Relaxed structures from a DFT study of CH2C(CH2)NCH adsorbed on Si-terminated CoSi2(111)

They can include metastable forms and reference structures, such as a clean host or a free molecule. Learned potentials proposed many of the starting structures, and made any amorphous part.

A slab (C4Co36H5NSi72), relaxed in rev-vdW-DF2 with the first 54 atoms held:
118
Lattice="11.3475 0 0 -5.6737 9.8272 0 0 0 27.5" pbc="T T F"
Si 0 2.184 6
Si 3.783 2.184 6
Si 7.565 2.184 6
Si -1.891 5.46 6
Si 1.891 5.46 6
Si 5.674 5.46 6
Si -3.782 8.735 6
Si 0 8.735 6
Si 3.783 8.735 6
Co 1.891 1.092 6.772
Co 5.674 1.092 6.772
Co 9.456 1.092 6.772
Co 0 4.368 6.772
Co 3.783 4.368 6.772
Co 7.565 4.368 6.772
Co -1.891 7.643 6.772
Co 1.891 7.643 6.772
Co 5.674 7.643 6.772
Si 0 0 7.544
Si 3.783 0 7.544
Si 7.565 0 7.544
Si -1.891 3.276 7.544
Si 1.891 3.276 7.544
Si 5.674 3.276 7.544
Si -3.783 6.552 7.544
Si 0 6.552 7.544
Si 3.783 6.552 7.544
Si 1.891 1.092 9.088
Si 5.674 1.092 9.088
Si 9.456 1.092 9.088
Si 0 4.368 9.088
Si 3.783 4.368 9.088
Si 7.565 4.368 9.088
Si -1.891 7.643 9.088
Si 1.891 7.643 9.088
Si 5.674 7.643 9.088
Co 0 0 9.861
Co 3.783 0 9.861
Co 7.565 0 9.861
Co -1.891 3.276 9.861
Co 1.891 3.276 9.861
Co 5.674 3.276 9.861
Co -3.783 6.552 9.861
Co 0 6.552 9.861
Co 3.783 6.552 9.861
Si 0 2.184 10.633
Si 3.783 2.184 10.633
Si 7.565 2.184 10.633
Si -1.891 5.46 10.633
Si 1.891 5.46 10.633
Si 5.674 5.46 10.633
Si -3.782 8.735 10.633
Si 0 8.735 10.633
Si 3.783 8.735 10.633
Si -1.859 3.263 12.187
Si 1.91 3.271 12.181
Si 5.705 3.273 12.191
Si -3.752 6.522 12.192
Si 0.03 6.529 12.193
Si 3.813 6.529 12.2
Si -5.651 9.822 12.18
Si -1.869 9.815 12.184
Si 1.93 9.816 12.192
Co 3.812 2.182 12.931
Co 7.588 2.181 12.936
Co -1.862 5.439 12.949
Co -3.766 8.709 12.929
Co 0.023 8.729 12.92
Co 3.818 8.715 12.944
Co 0.022 2.184 12.97
Co 1.915 5.446 12.955
Co 5.706 5.446 12.951
Si 1.912 1.082 13.634
Si 5.696 1.086 13.691
Si 9.474 1.081 13.703
Si 3.803 4.356 13.718
Si 7.592 4.352 13.737
Si -1.869 7.626 13.695
Si 1.913 7.635 13.706
Si 5.694 7.632 13.729
Si 0.025 4.36 13.762
Si 3.797 2.173 15.245
Si 7.573 2.159 15.25
Si -3.751 8.676 15.226
Si 0.006 8.741 15.21
Si 0.011 2.215 15.279
Si -1.875 5.446 15.258
Si 1.91 5.438 15.281
Si 5.702 5.458 15.268
Si 3.818 8.719 15.265
Co 1.893 1.033 15.883
Co 5.675 1.093 16.002
Co 9.417 1.051 16.026
Co 3.801 4.356 16.026
Co -1.876 7.619 16.006
Co 1.91 7.632 16.012
Co 7.595 4.344 16.062
Co 0.015 4.421 16.123
Co 5.695 7.663 16.056
Si 0.016 6.63 16.636
Si -1.888 9.812 16.626
Si 1.842 9.793 16.643
Si 1.966 3.175 16.74
Si 9.427 3.211 16.734
Si 5.678 3.267 16.702
Si -3.777 6.54 16.709
Si 3.799 6.543 16.683
Si 0.06 0.024 16.811
C 10.251 1.036 17.913
N -1.015 2.463 18.219
C -0.119 4.663 18.263
C 0.068 3.221 18.447
C 1.446 2.749 18.617
H -1.105 5.023 18.594
H 9.662 0.497 18.667
H 0.689 5.24 18.735
H 1.556 1.682 18.826
H 2.026 3.373 19.308

A slab (C4Co36H5NSi72), relaxed in rev-vdW-DF2 with the first 54 atoms held:
118
Lattice="11.3475 0 0 -5.6737 9.8272 0 0 0 27.5" pbc="T T F"
Si 0 2.184 6
Si 3.783 2.184 6
Si 7.565 2.184 6
Si -1.891 5.46 6
Si 1.891 5.46 6
Si 5.674 5.46 6
Si -3.782 8.735 6
Si 0 8.735 6
Si 3.783 8.735 6
Co 1.891 1.092 6.772
Co 5.674 1.092 6.772
Co 9.456 1.092 6.772
Co 0 4.368 6.772
Co 3.783 4.368 6.772
Co 7.565 4.368 6.772
Co -1.891 7.643 6.772
Co 1.891 7.643 6.772
Co 5.674 7.643 6.772
Si 0 0 7.544
Si 3.783 0 7.544
Si 7.565 0 7.544
Si -1.891 3.276 7.544
Si 1.891 3.276 7.544
Si 5.674 3.276 7.544
Si -3.783 6.552 7.544
Si 0 6.552 7.544
Si 3.783 6.552 7.544
Si 1.891 1.092 9.088
Si 5.674 1.092 9.088
Si 9.456 1.092 9.088
Si 0 4.368 9.088
Si 3.783 4.368 9.088
Si 7.565 4.368 9.088
Si -1.891 7.643 9.088
Si 1.891 7.643 9.088
Si 5.674 7.643 9.088
Co 0 0 9.861
Co 3.783 0 9.861
Co 7.565 0 9.861
Co -1.891 3.276 9.861
Co 1.891 3.276 9.861
Co 5.674 3.276 9.861
Co -3.783 6.552 9.861
Co 0 6.552 9.861
Co 3.783 6.552 9.861
Si 0 2.184 10.633
Si 3.783 2.184 10.633
Si 7.565 2.184 10.633
Si -1.891 5.46 10.633
Si 1.891 5.46 10.633
Si 5.674 5.46 10.633
Si -3.782 8.735 10.633
Si 0 8.735 10.633
Si 3.783 8.735 10.633
Si -1.864 3.26 12.188
Si 1.907 3.268 12.19
Si 5.719 3.258 12.188
Si -3.764 6.535 12.188
Si 0.024 6.536 12.188
Si 3.803 6.535 12.195
Si -5.659 9.815 12.183
Si -1.869 9.82 12.185
Si 1.924 9.812 12.184
Co 0.017 2.175 12.949
Co 3.81 2.188 12.922
Co -1.873 5.447 12.94
Co 1.904 5.446 12.95
Co 5.697 5.437 12.937
Co -3.766 8.723 12.941
Co 0.024 8.725 12.938
Co 7.607 2.164 12.962
Co 3.803 8.717 12.952
Si 1.911 1.086 13.664
Si 5.691 1.086 13.669
Si 9.49 1.066 13.743
Si 0.006 4.354 13.723
Si 3.795 4.368 13.714
Si 7.584 4.352 13.712
Si -1.877 7.632 13.693
Si 1.906 7.638 13.712
Si 5.691 7.63 13.7
Si 3.813 2.213 15.224
Si 5.689 5.438 15.248
Si -1.894 5.479 15.243
Si -0.028 8.72 15.238
Si 0.022 2.164 15.261
Si 7.611 2.155 15.265
Si 1.871 5.467 15.269
Si -3.77 8.728 15.258
Si 3.795 8.712 15.27
Co 1.944 1.115 15.933
Co 5.677 1.106 15.953
Co -0.041 4.34 16.035
Co 7.577 4.338 16.022
Co 3.777 4.388 16.025
Co -1.896 7.639 16.007
Co 5.689 7.611 15.994
Co 1.873 7.675 16.018
Co 9.563 1.019 16.077
Si 3.801 0.016 16.628
Si 7.474 0.036 16.726
Si 1.901 3.277 16.651
Si 5.666 3.279 16.671
Si -0.003 6.547 16.681
Si 7.56 6.528 16.675
Si 3.775 6.572 16.676
Si 9.41 3.275 16.752
Si -5.526 9.755 16.751
C 8.784 0.622 17.91
N 9.509 1.809 17.998
H 3.493 9.658 18.566
C 0.13 0.411 18.652
C -0.602 1.708 18.757
H 1.159 0.523 19.018
H 5.338 9.415 19.216
C -0.127 2.817 19.346
H -0.691 3.75 19.35
H 0.829 2.801 19.869

A slab (C4Co36H5NSi72), relaxed in rev-vdW-DF2 with the first 54 atoms held:
118
Lattice="11.3475 0 0 -5.6737 9.8272 0 0 0 27.5" pbc="T T F"
Si 0 2.184 6
Si 3.783 2.184 6
Si 7.565 2.184 6
Si -1.891 5.46 6
Si 1.891 5.46 6
Si 5.674 5.46 6
Si -3.782 8.735 6
Si 0 8.735 6
Si 3.783 8.735 6
Co 1.891 1.092 6.772
Co 5.674 1.092 6.772
Co 9.456 1.092 6.772
Co 0 4.368 6.772
Co 3.783 4.368 6.772
Co 7.565 4.368 6.772
Co -1.891 7.643 6.772
Co 1.891 7.643 6.772
Co 5.674 7.643 6.772
Si 0 0 7.544
Si 3.783 0 7.544
Si 7.565 0 7.544
Si -1.891 3.276 7.544
Si 1.891 3.276 7.544
Si 5.674 3.276 7.544
Si -3.783 6.552 7.544
Si 0 6.552 7.544
Si 3.783 6.552 7.544
Si 1.891 1.092 9.088
Si 5.674 1.092 9.088
Si 9.456 1.092 9.088
Si 0 4.368 9.088
Si 3.783 4.368 9.088
Si 7.565 4.368 9.088
Si -1.891 7.643 9.088
Si 1.891 7.643 9.088
Si 5.674 7.643 9.088
Co 0 0 9.861
Co 3.783 0 9.861
Co 7.565 0 9.861
Co -1.891 3.276 9.861
Co 1.891 3.276 9.861
Co 5.674 3.276 9.861
Co -3.783 6.552 9.861
Co 0 6.552 9.861
Co 3.783 6.552 9.861
Si 0 2.184 10.633
Si 3.783 2.184 10.633
Si 7.565 2.184 10.633
Si -1.891 5.46 10.633
Si 1.891 5.46 10.633
Si 5.674 5.46 10.633
Si -3.782 8.735 10.633
Si 0 8.735 10.633
Si 3.783 8.735 10.633
Si 3.813 0.009 12.19
Si -1.868 3.259 12.189
Si 1.928 3.265 12.194
Si 5.699 3.273 12.185
Si -3.753 6.526 12.183
Si 0.056 6.518 12.195
Si 3.814 6.523 12.177
Si -5.643 9.808 12.182
Si 1.89 9.802 12.19
Co 0.024 2.163 12.925
Co 7.579 2.168 12.938
Co -1.848 5.448 12.922
Co -3.738 8.726 12.923
Co -0.013 8.697 12.95
Co 3.793 8.722 12.923
Co 3.813 2.199 12.963
Co 1.945 5.433 12.986
Co 5.697 5.44 12.977
Si 5.691 7.635 13.633
Si 1.919 1.085 13.696
Si 5.687 1.071 13.696
Si 9.47 1.08 13.686
Si 0.032 4.353 13.707
Si 7.595 4.359 13.715
Si 1.903 7.634 13.691
Si 3.822 4.363 13.812
Si -1.9 7.606 13.759
Si 0.037 2.166 15.221
Si 7.582 2.171 15.24
Si -1.837 5.421 15.222
Si -3.746 8.749 15.226
Si 3.779 8.743 15.226
Si 3.799 2.192 15.275
Si 1.971 5.433 15.325
Si 5.691 5.442 15.288
Si -0.074 8.675 15.267
Co 5.711 7.684 15.877
Co 5.673 1.04 15.991
Co 1.933 1.091 16.004
Co 9.467 1.082 15.999
Co 0.056 4.36 16.015
Co 1.854 7.645 15.976
Co 7.686 4.377 16.055
Co -2.003 7.529 16.134
Co 3.863 4.346 16.236
Si 0.023 0.013 16.62
Si -1.792 3.233 16.641
Si 1.906 9.816 16.644
Si 1.879 3.235 16.681
Si 5.756 3.154 16.714
Si -0.007 6.549 16.702
Si 3.785 6.702 16.702
Si -1.89 9.77 16.707
Si 7.318 6.486 16.977
C 6.866 4.11 17.883
N 6.337 5.398 18.301
C 4.122 4.33 18.416
C 5.02 5.476 18.53
C 4.338 6.78 18.579
H 7.471 3.613 18.65
H 4.486 3.374 18.813
H 3.135 4.55 18.842
H 4.983 7.64 18.778
H 3.458 6.768 19.234

A slab (C4Co36H5NSi72), relaxed in rev-vdW-DF2 with the first 54 atoms held:
118
Lattice="11.3475 0 0 -5.6737 9.8272 0 0 0 27.5" pbc="T T F"
Si 0 2.184 6
Si 3.783 2.184 6
Si 7.565 2.184 6
Si -1.891 5.46 6
Si 1.891 5.46 6
Si 5.674 5.46 6
Si -3.782 8.735 6
Si 0 8.735 6
Si 3.783 8.735 6
Co 1.891 1.092 6.772
Co 5.674 1.092 6.772
Co 9.456 1.092 6.772
Co 0 4.368 6.772
Co 3.783 4.368 6.772
Co 7.565 4.368 6.772
Co -1.891 7.643 6.772
Co 1.891 7.643 6.772
Co 5.674 7.643 6.772
Si 0 0 7.544
Si 3.783 0 7.544
Si 7.565 0 7.544
Si -1.891 3.276 7.544
Si 1.891 3.276 7.544
Si 5.674 3.276 7.544
Si -3.783 6.552 7.544
Si 0 6.552 7.544
Si 3.783 6.552 7.544
Si 1.891 1.092 9.088
Si 5.674 1.092 9.088
Si 9.456 1.092 9.088
Si 0 4.368 9.088
Si 3.783 4.368 9.088
Si 7.565 4.368 9.088
Si -1.891 7.643 9.088
Si 1.891 7.643 9.088
Si 5.674 7.643 9.088
Co 0 0 9.861
Co 3.783 0 9.861
Co 7.565 0 9.861
Co -1.891 3.276 9.861
Co 1.891 3.276 9.861
Co 5.674 3.276 9.861
Co -3.783 6.552 9.861
Co 0 6.552 9.861
Co 3.783 6.552 9.861
Si 0 2.184 10.633
Si 3.783 2.184 10.633
Si 7.565 2.184 10.633
Si -1.891 5.46 10.633
Si 1.891 5.46 10.633
Si 5.674 5.46 10.633
Si -3.782 8.735 10.633
Si 0 8.735 10.633
Si 3.783 8.735 10.633
Si -1.863 3.265 12.18
Si 1.908 3.275 12.176
Si 5.698 3.278 12.182
Si -3.747 6.53 12.192
Si 0.025 6.533 12.195
Si 3.795 6.533 12.195
Si -5.654 9.817 12.175
Si -1.863 9.814 12.183
Si 1.914 9.809 12.187
Co 3.812 2.187 12.931
Co 7.575 2.178 12.924
Co 5.697 5.459 12.931
Co -3.756 8.711 12.944
Co 0.018 8.722 12.949
Co 3.803 8.716 12.948
Co 0.017 2.186 12.973
Co -1.859 5.439 12.955
Co 1.897 5.445 12.97
Si 1.913 1.085 13.593
Si 5.688 1.084 13.691
Si 9.467 1.085 13.658
Si 3.799 4.367 13.698
Si 7.579 4.361 13.693
Si -1.87 7.625 13.719
Si 1.907 7.633 13.72
Si 5.689 7.642 13.714
Si 0.02 4.357 13.777
Si 3.827 2.201 15.243
Si 7.543 2.165 15.214
Si 5.686 5.479 15.238
Si 0.035 2.183 15.309
Si -1.858 5.438 15.257
Si 1.886 5.441 15.301
Si -3.76 8.688 15.268
Si 0.027 8.721 15.258
Si 3.806 8.733 15.276
Co 1.952 1.05 15.812
Co 9.459 1.098 15.926
Co 5.688 1.088 16.007
Co 3.811 4.383 15.993
Co 7.571 4.366 15.991
Co -1.867 7.597 16.043
Co 1.912 7.636 16.031
Co 5.69 7.665 16.029
Co 0.025 4.372 16.19
Si 9.394 3.244 16.611
Si -1.866 9.798 16.599
Si 7.591 0.011 16.654
Si 1.96 3.232 16.693
Si 5.686 3.281 16.663
Si 7.554 6.545 16.677
Si 0.035 6.584 16.711
Si 3.812 6.561 16.684
Si 0.036 0.05 16.77
C -0.776 3.942 18.068
C 1.898 2.654 18.559
H -1.297 4.73 18.637
C 0.338 0.571 18.684
C 0.558 2.036 18.725
H 2.73 1.963 18.751
N -0.454 2.854 18.78
H -4.48 9.815 19.049
H 10.761 0.288 19.207
H 1.997 3.563 19.168

A slab (C4Co36H5NSi72), relaxed in rev-vdW-DF2 with the first 54 atoms held:
118
Lattice="11.3475 0 0 -5.6737 9.8272 0 0 0 27.5" pbc="T T F"
Si 0 2.184 6
Si 3.783 2.184 6
Si 7.565 2.184 6
Si -1.891 5.46 6
Si 1.891 5.46 6
Si 5.674 5.46 6
Si -3.782 8.735 6
Si 0 8.735 6
Si 3.783 8.735 6
Co 1.891 1.092 6.772
Co 5.674 1.092 6.772
Co 9.456 1.092 6.772
Co 0 4.368 6.772
Co 3.783 4.368 6.772
Co 7.565 4.368 6.772
Co -1.891 7.643 6.772
Co 1.891 7.643 6.772
Co 5.674 7.643 6.772
Si 0 0 7.544
Si 3.783 0 7.544
Si 7.565 0 7.544
Si -1.891 3.276 7.544
Si 1.891 3.276 7.544
Si 5.674 3.276 7.544
Si -3.783 6.552 7.544
Si 0 6.552 7.544
Si 3.783 6.552 7.544
Si 1.891 1.092 9.088
Si 5.674 1.092 9.088
Si 9.456 1.092 9.088
Si 0 4.368 9.088
Si 3.783 4.368 9.088
Si 7.565 4.368 9.088
Si -1.891 7.643 9.088
Si 1.891 7.643 9.088
Si 5.674 7.643 9.088
Co 0 0 9.861
Co 3.783 0 9.861
Co 7.565 0 9.861
Co -1.891 3.276 9.861
Co 1.891 3.276 9.861
Co 5.674 3.276 9.861
Co -3.783 6.552 9.861
Co 0 6.552 9.861
Co 3.783 6.552 9.861
Si 0 2.184 10.633
Si 3.783 2.184 10.633
Si 7.565 2.184 10.633
Si -1.891 5.46 10.633
Si 1.891 5.46 10.633
Si 5.674 5.46 10.633
Si -3.782 8.735 10.633
Si 0 8.735 10.633
Si 3.783 8.735 10.633
Si -1.855 3.258 12.189
Si 1.905 3.259 12.189
Si 5.699 3.271 12.186
Si -3.757 6.538 12.193
Si 0.023 6.536 12.172
Si 3.805 6.541 12.194
Si -5.649 9.809 12.192
Si -1.874 9.807 12.17
Si 1.919 9.808 12.172
Co 0.021 2.159 12.932
Co 3.792 2.176 12.941
Co 7.6 2.179 12.944
Co -1.87 5.438 12.943
Co 1.912 5.441 12.942
Co 5.694 5.452 12.96
Co -3.765 8.723 12.952
Co 0.02 8.714 12.973
Co 3.807 8.726 12.952
Si 5.69 1.082 13.579
Si 1.908 1.078 13.714
Si 9.473 1.078 13.717
Si 0.017 4.351 13.687
Si 3.795 4.36 13.702
Si 7.583 4.362 13.706
Si -1.876 7.63 13.67
Si 1.908 7.63 13.669
Si 5.689 7.638 13.716
Si 0.013 2.151 15.24
Si 3.755 2.189 15.262
Si 7.622 2.189 15.265
Si -1.871 5.442 15.261
Si 1.9 5.443 15.259
Si 5.689 5.463 15.277
Si -3.781 8.737 15.276
Si 0.012 8.735 15.325
Si 3.805 8.737 15.276
Co 5.686 1.153 15.793
Co -1.899 7.635 15.937
Co 1.917 7.638 15.939
Co 1.906 1.076 16.029
Co 9.465 1.076 16.033
Co 0.012 4.335 15.973
Co 3.78 4.365 16.016
Co 7.59 4.367 16.022
Co 5.684 7.644 16.032
Si 5.681 3.285 16.596
Si 0.006 0.012 16.706
Si 3.847 0.017 16.7
Si 7.514 0.019 16.704
Si -1.865 3.265 16.678
Si 1.88 3.266 16.677
Si 0.006 6.522 16.66
Si -3.766 6.555 16.655
Si 3.774 6.554 16.652
C 4.381 0.084 18.625
C 6.98 0.074 18.631
C -0.008 6.79 18.564
C 0.004 9.229 18.798
H 6.944 1.139 18.898
H 4.425 1.152 18.881
N -0.004 7.951 19.081
H -2.096 9.404 19.177
H 2.106 9.383 19.177
H -0.019 5.929 19.251
